Relaxed structures: amorphous Co85B10Y5

A learned potential made each cell by melting and quenching, and DFT then relaxed it at 0 K.

A cell of the glass, with its volume free (10 B, 85 Co and 5 Y atoms), relaxed in r2SCAN:
100
Lattice="10.395 0 0 0 10.395 0 0 0 10.395" pbc="T T T"
Co 7.636 6.213 0.106
Co 9.986 6.601 0.131
Co 7.617 2.274 0.181
Co 6.959 8.456 0.439
Co 5.306 6.644 0.547
B 1.365 2.331 0.601
Co 0.981 4.43 0.603
Co 3.183 9.559 0.809
Co 5.794 0.183 0.943
Co 9.263 9.09 0.962
Co 3.388 1.694 1.293
Co 6.379 4.413 1.252
Co 9.889 2.625 1.367
Co 3.964 4.144 1.396
B 8.242 5.091 1.623
Co 8.076 0.633 1.807
B 0.527 6.066 1.766
Co 0.876 7.996 1.924
B 6.814 6.574 1.983
Co 5.254 8.474 2.106
Y 0.874 0.332 2.247
Co 5.528 2.168 2.306
Co 8.912 6.963 2.267
Co 1.759 3.128 2.41
Co 7.921 2.971 2.539
Co 2.323 5.513 2.54
Co 9.882 4.604 2.611
Co 3.173 7.759 2.604
Co 4.892 5.86 2.772
Co 7.513 8.891 2.783
Co 3.926 10.376 2.897
B 5.947 3.912 3.234
Co 7.529 5.23 3.48
Co 6.132 0.293 3.646
Co 9.733 8.842 3.604
Co 3.78 3.843 3.714
Co 10.046 2.51 3.811
Co 0.47 6.487 3.816
Co 6.341 7.218 3.998
Co 8.591 0.63 4.081
Co 2.158 9.081 4.104
Co 1.442 4.336 4.403
Co 5.379 2.372 4.641
Co 4.648 8.812 4.56
Co 7.694 3.212 4.807
Co 8.673 7.001 4.771
Y 2.21 1.665 4.965
Co 9.558 4.624 5.025
Co 5.646 4.866 5.025
Co 7.209 9.172 5.222
Y 3.175 6.452 5.261
Co 0.092 10.352 5.395
Co 0.631 7.956 5.462
B 9.175 8.879 5.706
Co 7.123 1.148 5.824
Co 9.434 1.997 5.986
Co 3.834 3.659 6.14
Co 5.961 7.388 6.213
Co 7.587 5.438 6.356
Co 2.223 9.391 6.39
Y 4.707 0.28 6.621
Co 10.253 6.142 6.619
Co 1.318 4.133 6.672
Co 6.445 3.189 6.763
Co 8.156 7.688 6.99
B 0.519 2.428 7.207
Co 8.463 10.254 7.168
Co 5.262 5.266 7.313
Co 9.327 3.927 7.433
Co 10.355 8.765 7.476
Co 1.799 7.238 7.618
Co 4.158 7.83 7.582
Co 2.522 2.135 7.798
Co 0.591 0.579 7.863
Co 3.034 5.086 8.027
Co 4.645 2.963 8.2
Co 6.523 9.186 8.153
Co 8.776 1.915 8.396
Co 6.462 1.475 8.495
Co 8.727 5.884 8.492
Co 6.486 6.856 8.578
Co 2.7 9.414 8.615
Co 0.632 5.173 8.74
B 0.077 7.156 8.683
Co 7.047 4.146 8.849
B 4.553 6.519 8.937
B 9.512 10.005 8.89
Co 0.524 2.847 9.18
Co 8.68 8.179 9.203
Co 4.307 0.665 9.487
Co 4.894 4.75 9.686
Co 4.79 8.691 9.717
Co 7.749 0.001 9.783
Co 1.985 0.845 9.84
Co 2.847 3.365 9.86
Co 0.702 9.005 9.851
Co 9.018 4.214 10.241
Co 9.936 0.941 10.287
Y 2.471 6.746 10.346
Co 5.317 2.56 10.385

A cell of the glass, with its volume free (10 B, 85 Co and 5 Y atoms), relaxed in r2SCAN:
100
Lattice="10.4153 0 0 0 10.4153 0 0 0 10.4153" pbc="T T T"
Co 5.475 3.734 0.123
Co 3.285 4.584 0.174
Co 9.202 6.135 0.294
Co 3.393 2.049 0.388
Co 1.048 6.052 0.492
Co 6.299 1.624 0.605
B 3.408 6.6 0.558
Co 7.121 7.728 0.554
Y 0.553 0.836 0.734
Co 5.576 9.815 0.69
Co 8.055 10.082 0.821
Co 9.561 3.872 0.857
Co 2.019 8.134 0.973
Co 9.81 8.238 1.025
B 7.442 3.356 1.061
Co 7.101 5.333 1.092
Co 1.529 3.714 1.472
Co 3.227 10.068 1.641
Co 4.578 7.873 1.666
Co 4.868 5.451 1.871
Co 8.43 1.885 2.05
Co 3.72 3.463 2.344
Co 2.573 5.815 2.29
B 6.338 6.747 2.417
Co 4.628 1.256 2.472
Co 0.125 5.17 2.637
Co 8.487 6.663 2.62
Co 6.687 8.705 2.56
Co 6.134 3.122 2.685
Co 6.843 0.551 2.846
Co 2.144 1.786 2.807
Co 8.388 4.182 2.899
Co 0.578 7.361 2.948
Co 1.006 9.64 2.929
Co 10.363 2.75 3.014
Co 8.914 9.084 2.976
Co 2.861 8.291 3.26
Co 9.741 0.618 3.66
Co 6.516 5.175 3.741
Co 4.953 9.493 3.836
Co 4.847 7.073 3.931
Co 2.922 0.146 4.197
Co 1.702 4.011 4.25
Co 4.273 4.719 4.299
B 9.912 4.203 4.365
Co 2.496 6.327 4.473
Co 7.094 7.407 4.465
Co 5.482 1.24 4.73
Co 3.582 2.523 4.65
Co 9.317 7.678 4.835
Co 7.307 9.745 4.794
B 0.995 10.289 4.827
Co 0.825 1.825 5.042
Y 8.016 2.349 5.043
Co 8.402 5.416 5.134
Co 0.333 5.913 5.084
Co 1.129 8.283 5.252
Co 3.426 8.496 5.633
B 4.036 6.552 5.727
B 4.31 10.352 5.756
Co 5.609 3.479 6.037
Co 5.891 5.913 5.989
Co 5.727 8.509 6.15
Co 10.166 3.748 6.313
B 1.451 4.769 6.392
Co 2.135 0.143 6.478
Co 2.212 2.89 6.585
Y 9.426 9.855 6.586
Co 3.603 4.751 6.687
Co 2.134 6.602 6.74
Co 7.763 7.45 6.744
Co 6.325 0.44 6.887
Co 4.295 1.688 6.885
Co 7.742 4.535 7.177
Co 0.363 1.615 7.45
Co 4.28 7.167 7.636
Co 4.176 9.696 7.699
Co 8.628 2.36 7.84
Y 10.048 6.478 7.806
B 6.188 6.783 7.765
Co 2.123 8.594 7.831
Co 5.594 4.864 8.2
Co 6.277 2.542 8.335
B 1.073 10.365 8.413
Co 2.561 1.414 8.488
Co 3.916 3.299 8.647
Co 6.208 8.628 8.678
Co 9.545 0.287 9.044
Y 0.934 3.739 9.025
Co 7.21 0.306 9.076
Co 2.561 6.437 9.106
Co 7.524 6.367 9.105
Co 4.853 0.817 9.259
Co 8.612 8.558 9.305
Co 7.739 4.125 9.509
Co 0.593 8.65 9.516
Co 4.079 8.332 9.787
Co 2.675 10.039 9.828
Co 5.265 6.308 10.005
Co 8.498 2.044 10.131

A cell of the glass, with its volume free (10 B, 85 Co and 5 Y atoms), relaxed in r2SCAN:
100
Lattice="10.383 0 0 0 10.383 0 0 0 10.383" pbc="T T T"
Co 8.955 2.671 0.17
Co 9.828 4.768 0.211
B 6.962 7.802 0.166
Co 3.636 9.91 0.265
Co 1.322 3.087 0.437
Co 5.908 6.128 0.732
Co 6.165 9.681 0.689
Co 7.282 4.232 0.857
Co 9.756 0.504 1.023
Co 1.629 0.709 0.98
Co 3.534 2.3 0.975
Co 3.332 5.068 0.983
Co 6.283 2.118 1.061
B 4.848 0.76 1.299
Co 1.636 7.124 1.59
Co 4.012 7.662 1.558
B 2.391 9.144 1.593
Y 8.827 6.86 1.974
Co 5.08 4.069 2.112
Co 0.867 4.991 2.102
Co 0.385 9.053 2.08
Co 8.135 9.679 2.197
Co 0.272 2.425 2.311
Co 8.254 1.705 2.363
Co 8.854 4.017 2.426
Co 6.319 7.98 2.399
B 5.03 6.196 2.59
Co 4.296 9.719 2.574
Co 2.509 3.403 2.91
Co 6.274 0.553 2.971
Co 2.31 0.858 3.119
Co 4.443 1.954 3.132
Co 6.851 5.38 3.135
Co 3.01 5.984 3.153
Co 10.034 0.607 3.512
Co 6.751 2.969 3.612
Co 2.432 8.65 3.633
B 0.08 3.87 3.687
Co 0.643 7.069 3.846
Co 4.592 7.653 4.069
Co 9.047 8.842 4.136
B 0.595 9.319 4.059
Co 9.333 5.398 4.37
Co 6.4 9.21 4.518
Co 8.932 2.777 4.559
Co 1.509 4.832 4.567
Co 7.321 7.041 4.649
Co 7.809 0.726 4.828
Co 0.852 2.364 4.816
Y 4.807 4.577 4.829
Co 4.216 10.264 4.794
Co 3.165 2.296 5.146
Co 1.78 0.215 5.265
Co 5.552 1.665 5.289
Co 2.59 6.855 5.319
B 9.243 7.248 5.343
Co 7.503 4.721 5.554
Co 9.893 0.125 5.809
Co 0.624 8.467 5.87
Co 0.381 6.241 6.204
Co 3.051 8.873 6.213
Co 9.997 4.072 6.315
Co 8.162 8.748 6.325
Co 7.2 2.733 6.558
Y 5.344 7.351 6.78
Co 9.37 1.96 6.931
Co 3.512 0.845 6.995
Co 8.306 6.337 7.022
Co 1.382 1.9 7.106
Y 2.516 4.659 7.103
Y 6.266 0.179 7.517
Co 4.8 2.745 7.466
Co 5.989 4.735 7.636
Co 1.186 9.943 7.637
Co 1.808 7.442 7.849
Co 9.838 7.956 8.037
Co 9.048 10.143 8.077
Co 8.439 4.101 8.239
Co 10.268 5.636 8.332
Co 3.406 9.309 8.42
B 8.485 1.834 8.626
Co 7.414 8.312 8.596
Co 0.362 3.374 8.686
Co 6.782 2.735 9.129
B 6.275 6.609 9.104
Co 2.425 1.091 9.169
Co 3.017 3.308 9.219
Co 4.223 5.872 9.219
Co 0.04 1.145 9.269
B 6.73 4.928 9.436
Co 4.792 1.353 9.544
Co 8.24 6.283 9.608
Co 5.079 8.177 9.647
Co 1.701 5.365 9.846
Co 1.056 9.317 9.938
Co 2.767 7.55 9.978
Co 7.764 0.595 10.085
Co 5.044 3.841 10.082
Co 0.206 7.156 10.129
Co 8.915 8.858 10.323

A cell of the glass, with its volume free (10 B, 85 Co and 5 Y atoms), relaxed in r2SCAN:
100
Lattice="10.3994 0 0 0 10.3994 0 0 0 10.3994" pbc="T T T"
Co 1.431 6.477 0.037
Y 5.026 7.123 0.025
Co 7.991 0.92 0.102
Co 2.649 4.417 0.32
Co 0.317 3.906 0.614
Co 10.244 1.099 0.97
Co 7.764 7.031 1.04
Co 1.829 8.645 1.078
Co 6.122 2.39 1.209
Co 8.537 2.963 1.196
Co 6.667 4.734 1.162
Co 1.939 2.3 1.399
Co 10.205 7.414 1.592
Co 6.053 10.375 1.607
Co 3.932 0.838 1.662
Co 8.45 9.402 1.655
B 0.781 5.51 1.765
B 0.106 9.541 1.794
Co 9.113 5.226 1.905
Co 4.128 5.485 1.949
Co 4.15 3.236 2.01
Co 3.799 8.881 2.136
B 5.985 6.269 2.418
Co 2.293 6.824 2.397
Co 6.3 8.314 2.383
Co 1.746 0.151 2.493
Co 7.887 1.193 2.474
Co 2.077 4.356 2.812
B 7.439 5.502 2.92
Co 9.789 0.234 3.427
Co 5.529 1.719 3.446
Co 7.583 3.421 3.382
Co 8.624 7.593 3.357
Co 4.572 7.259 3.545
Co 2.885 1.876 3.559
Y 10.371 2.953 3.633
Co 0.302 6.121 3.631
Co 0.386 8.578 3.576
Co 5.559 4.551 3.659
Co 7.335 9.63 3.983
Co 4.246 10.138 3.996
B 3.986 3.408 4.179
Co 3.411 5.408 4.38
Co 6.743 6.754 4.393
Co 8.727 5.304 4.458
Co 1.696 0.249 4.823
Co 8.065 1.325 4.772
B 1.515 5.122 4.76
B 9.262 9.35 4.891
B 6.818 4.662 5.207
Y 2.279 7.822 5.237
Co 6.309 2.673 5.429
Co 2.243 3.412 5.442
Co 9.687 7.322 5.534
Co 5.396 8.539 5.536
Co 4.015 1.721 5.625
Co 5.969 0.354 5.706
Co 10.132 0.914 5.837
Co 8.584 3.464 5.917
Co 5.032 6.314 5.865
Co 4.567 4.05 6.072
Co 7.715 8.51 6.096
Co 0.122 5.227 6.198
Co 3.66 9.962 6.368
Co 7.645 5.931 6.528
Co 2.545 5.412 6.701
Co 1.948 1.465 6.781
Co 10.128 9.2 6.779
Co 0.241 2.99 7.111
Co 6.728 3.943 7.382
Y 7.911 0.927 7.624
Co 3.976 7.743 7.559
Co 1.792 9.51 7.659
Co 5.22 2.247 7.783
Co 0.959 6.992 7.886
Co 8.95 7.158 7.861
Co 6.456 7.646 7.863
Co 5.439 9.724 7.94
Co 3.152 3.463 8.034
Co 5.075 5.468 7.959
Co 8.976 4.473 8.12
Co 0.31 0.866 8.317
Co 3.433 0.764 8.414
Co 0.923 4.698 8.694
Co 3.027 5.875 8.865
Co 7.207 5.608 9.167
Co 1.528 2.478 9.402
Co 9.521 2.643 9.419
Co 2.566 8.295 9.351
Co 7.106 3.125 9.539
B 7.718 7.484 9.481
Co 5.769 1.018 9.713
Y 9.927 8.998 9.666
Co 4.934 4.222 9.949
Co 9.607 6.151 9.926
Co 6.859 9.219 10.017
Co 3.781 2.226 10.182
Co 4.18 9.788 10.22
Co 1.954 0.287 10.295
B 8.498 4.518 10.346
